Relaxed crystal structures

RbHfF5 (P212121), relaxed in r2SCAN:
{"group": "P2_12_12_1", "cell": {"a": 14.611, "b": 6.452, "c": 5.064}, "sites": [["Rb", "4a", 0.0894, 0.6037, 0.3554], ["Hf", "4a", 0.1555, 0.1157, 0.7594], ["F", "4a", 0.2533, 0.0902, 0.0616], ["F", "4a", 0.0751, 0.3128, -0.066], ["F", "4a", 0.0842, 0.1035, 0.4344], ["F", "4a", 0.2325, 0.343, 0.6232], ["F", "4a", 0.0935, 0.8692, -0.094]]}

LiHfF5 (C2/c), relaxed in r2SCAN:
{"group": "C2/c", "cell": {"a": 8.402, "b": 6.717, "c": 6.812, "beta": 112.3}, "sites": [["Hf", "4e", 0, 0.5758, 0.25], ["Li", "4a", 0, 0, 0], ["F", "4e", 0, 0.8727, 0.25], ["F", "8f", 0.0082, 0.6682, 0.9522], ["F", "8f", 0.7508, 0.9565, 0.866]]}

NaHfF5 (Cmcm), relaxed in r2SCAN:
{"group": "Cmcm", "cell": {"a": 7.138, "b": 8.548, "c": 6.587}, "sites": [["Na", "4a", 0, 0, 0], ["Hf", "4c", 0, 0.4271, 0.25], ["F", "4c", 0, 0.1962, 0.25], ["F", "8f", 0, 0.3708, 0.5601], ["F", "8g", 0.2218, 0.9371, 0.25]]}

LiHfF5 (C2/c), relaxed in r2SCAN:
{"group": "C2/c", "cell": {"a": 8.368, "b": 7.143, "c": 7.998, "beta": 119.82}, "sites": [["Hf", "4b", 0, 0.5, 0], ["Li", "4e", 0, 0.0712, 0.25], ["F", "4e", 0, 0.5746, 0.25], ["F", "8f", 0.2302, -0.0358, 0.3519], ["F", "8f", -0.0314, 0.2367, 0.0537]]}

KHfF5 (Cmcm), relaxed in r2SCAN:
{"group": "Cmcm", "cell": {"a": 7.912, "b": 8.938, "c": 6.786}, "sites": [["K", "4a", 0, 0, 0], ["Hf", "4c", 0, 0.4369, 0.25], ["F", "4c", 0, 0.2168, 0.25], ["F", "8f", 0, 0.3763, 0.5562], ["F", "8g", 0.2499, 0.9487, 0.25]]}

RbHfF5 (Pnma), relaxed in r2SCAN:
{"group": "Pnma", "cell": {"a": 6.684, "b": 8.056, "c": 9.121}, "sites": [["Rb", "4c", 0.9181, 0.25, 0.8438], ["Hf", "4c", 0.3676, 0.25, 0.1787], ["F", "4c", 0.3557, 0.25, 0.9642], ["F", "4c", 1.0559, 0.25, 0.1307], ["F", "4c", 0.6744, 0.25, 0.127], ["F", "8d", 0.3573, 0.4933, 0.2044]]}

KHfF5 (Pnma), relaxed in r2SCAN:
{"group": "Pnma", "cell": {"a": 6.672, "b": 7.736, "c": 8.833}, "sites": [["K", "4c", 0.9411, 0.25, 0.8328], ["Hf", "4c", 0.3459, 0.25, 0.1771], ["F", "4c", 0.3335, 0.25, 0.9556], ["F", "4c", 0.033, 0.25, 0.1254], ["F", "4c", 0.6524, 0.25, 0.1245], ["F", "8d", 0.3348, 0.504, 0.2002]]}

NaHfF5 (R-3), relaxed in r2SCAN:
{"group": "R-3", "cell": {"a": 13.756, "c": 9.57}, "sites": [["Hf", "18f", 0.1926, 0.0503, 0.1808], ["Na", "18f", 0.0751, 0.2973, 0.4907], ["F", "18f", 0.3563, 0.1064, 0.1012], ["F", "18f", 0.1959, 0.0609, 0.3872], ["F", "18f", 0.2649, 0.3675, 0.426], ["F", "18f", 0.2044, 0.1504, 0.0002], ["F", "18f", 0.2469, 0.5484, 0.4537]]}

NaHfF5 (Pnma), relaxed in r2SCAN:
{"group": "Pnma", "cell": {"a": 6.587, "b": 7.13, "c": 8.449}, "sites": [["Na", "4c", 0.9827, 0.25, 0.7854], ["Hf", "4c", 0.2882, 0.25, 0.1758], ["F", "4c", 0.285, 0.25, 0.9428], ["F", "4c", -0.0243, 0.25, 0.1157], ["F", "4c", 0.5964, 0.25, 0.1221], ["F", "8d", 0.283, 0.5281, 0.1876]]}
